Relaxed point defects in ScSe2 (C2/m)

Each is one defect in a periodic cell, named by the atoms that it adds and removes. Nearby atoms may have rearranged, and its site needn't be the most stable one. Unless it was free, the lattice is the bulk crystal's, which may come from another functional.

One interstitial Mg atom (MgSc16Se32, charge +2), relaxed in r2SCAN:
49
Lattice="0.9087 7.7821 -5.2898 0.9087 -7.7821 -5.2898 -14.2571 0 -0.035" pbc="T T T"
Sc -10.178 -0.031 -9.471
Se -4.813 0.024 -9.548
Se -8.295 -1.953 -9.113
Se -1.068 -0.021 -9.123
Se -8.228 1.954 -9.071
Mg -5.763 1.949 -7.957
Se -10.423 -3.908 -6.771
Se -3.233 -1.964 -6.799
Se -10.459 -0.03 -6.788
Se -3.3 1.946 -6.843
Se -10.458 3.919 -6.789
Sc -8.567 -5.838 -6.458
Se 0.565 -5.837 -6.409
Se -6.65 -3.904 -6.426
Sc -1.317 -3.886 -6.439
Sc -8.585 -1.988 -6.431
Se 0.552 -1.938 -6.422
Se -6.714 0.016 -6.374
Sc -1.351 -0.04 -6.441
Sc -8.731 1.943 -6.371
Se 0.483 1.945 -6.409
Se -6.716 3.875 -6.366
Sc -1.351 3.93 -6.442
Se 0.553 5.83 -6.422
Sc -8.586 5.876 -6.432
Sc -3.703 -5.827 -4.251
Se -5.723 -3.899 -4.25
Se -12.921 -5.829 -4.21
Sc -11.086 -3.844 -4.182
Se -12.989 -1.945 -4.206
Sc -3.852 -1.895 -4.192
Sc -11.12 0.002 -4.184
Se -5.788 0.022 -4.198
Se -13.003 1.953 -4.21
Sc -3.87 1.955 -4.164
Sc -11.119 3.904 -4.185
Se -5.786 3.887 -4.192
Sc -3.851 5.806 -4.192
Se -12.989 5.851 -4.206
Se -2.014 0.026 -3.851
Se -2.014 3.881 -3.852
Se -1.977 -3.853 -3.835
Se -9.203 -1.921 -3.824
Se -9.218 1.954 -3.816
Se -4.142 -1.929 -1.509
Se -11.332 0.017 -1.481
Se -4.127 1.945 -1.519
Se -7.56 0.013 -1.142
Sc -2.226 -0.006 -1.148

One interstitial Mg atom (MgSc16Se32), relaxed in r2SCAN:
49
Lattice="0.9087 7.7821 -5.2898 0.9087 -7.7821 -5.2898 -14.2571 0 -0.035" pbc="T T T"
Sc -10.151 -0.154 -9.474
Se -4.814 -0.068 -9.502
Se -8.24 -2.052 -9.128
Se -1.042 -0.112 -9.133
Se -8.204 1.857 -9.092
Mg -5.764 1.949 -7.957
Se -10.48 -3.82 -6.776
Se -3.287 -1.859 -6.79
Se -10.488 0.063 -6.791
Se -3.324 2.042 -6.82
Se -10.486 4.011 -6.78
Sc -8.593 -5.733 -6.467
Se -6.708 -3.776 -6.458
Sc -1.392 0.079 -6.45
Se 0.514 -5.713 -6.397
Sc -1.361 -3.771 -6.445
Sc -8.629 -1.894 -6.445
Se 0.499 -1.812 -6.411
Sc -8.738 2.042 -6.379
Se 0.45 2.071 -6.409
Se -6.713 3.967 -6.411
Sc -1.378 4.053 -6.44
Sc -8.591 5.961 -6.446
Se 0.505 5.969 -6.414
Se -6.767 0.123 -6.328
Se -5.668 -4.006 -4.295
Se -12.888 -5.955 -4.215
Sc -3.698 -5.925 -4.243
Sc -11.046 -3.963 -4.173
Se -12.936 -2.071 -4.212
Sc -3.806 -1.989 -4.178
Sc -11.077 -0.112 -4.179
Se -5.728 -0.108 -4.165
Se -12.952 1.83 -4.226
Sc -3.843 1.85 -4.156
Sc -11.071 3.787 -4.175
Se -5.751 3.761 -4.22
Se -12.943 5.712 -4.21
Sc -3.845 5.72 -4.177
Se -1.987 3.807 -3.852
Se -1.948 -3.946 -3.832
Se -9.151 -2.024 -3.834
Se -1.956 -0.064 -3.847
Se -9.168 1.846 -3.82
Se -4.198 -1.831 -1.496
Se -11.358 0.092 -1.482
Se -4.178 2.053 -1.513
Sc -2.276 0.112 -1.158
Se -7.593 0.138 -1.115

One interstitial Mg atom (MgSc16Se32, charge +1, atomic moments summing to 0.6 μB), loosely relaxed in r2SCAN:
49
Lattice="0.9087 7.7821 -5.2898 0.9087 -7.7821 -5.2898 -14.2571 0 -0.035" pbc="T T T"
Sc -10.169 -0.13 -9.473
Se -4.825 -0.052 -9.509
Se -8.268 -2.034 -9.106
Se -1.056 -0.096 -9.126
Se -8.221 1.874 -9.069
Mg -5.764 1.949 -7.957
Se -10.459 -3.839 -6.781
Se -3.262 -1.876 -6.805
Se -10.476 0.045 -6.796
Se -3.308 2.025 -6.843
Se -10.471 3.994 -6.788
Sc -8.584 -5.747 -6.453
Se -6.688 -3.799 -6.451
Se 0.537 -5.735 -6.4
Sc -1.341 -3.789 -6.443
Sc -8.619 -1.905 -6.428
Se 0.524 -1.836 -6.413
Sc -1.37 0.06 -6.448
Sc -8.735 2.03 -6.366
Se 0.473 2.047 -6.41
Se -6.703 3.951 -6.404
Sc -1.36 4.029 -6.442
Se 0.532 5.94 -6.415
Sc -8.581 5.952 -6.429
Se -6.748 0.098 -6.331
Sc -3.701 -5.914 -4.256
Se -5.689 -3.981 -4.293
Se -12.91 -5.93 -4.213
Sc -11.067 -3.943 -4.176
Se -12.962 -2.047 -4.21
Sc -3.818 -1.978 -4.193
Sc -11.096 -0.094 -4.181
Se -5.749 -0.083 -4.173
Se -12.975 1.852 -4.222
Sc -3.852 1.864 -4.17
Sc -11.096 3.807 -4.181
Se -5.769 3.78 -4.219
Se -12.969 5.741 -4.207
Sc -3.855 5.729 -4.193
Se -1.959 -3.929 -3.829
Se -9.176 -2.007 -3.817
Se -1.977 -0.045 -3.843
Se -9.194 1.866 -3.801
Se -2.003 3.822 -3.848
Se -4.17 -1.849 -1.516
Se -11.341 0.077 -1.487
Se -4.152 2.034 -1.532
Sc -2.25 0.091 -1.154
Se -7.576 0.118 -1.116
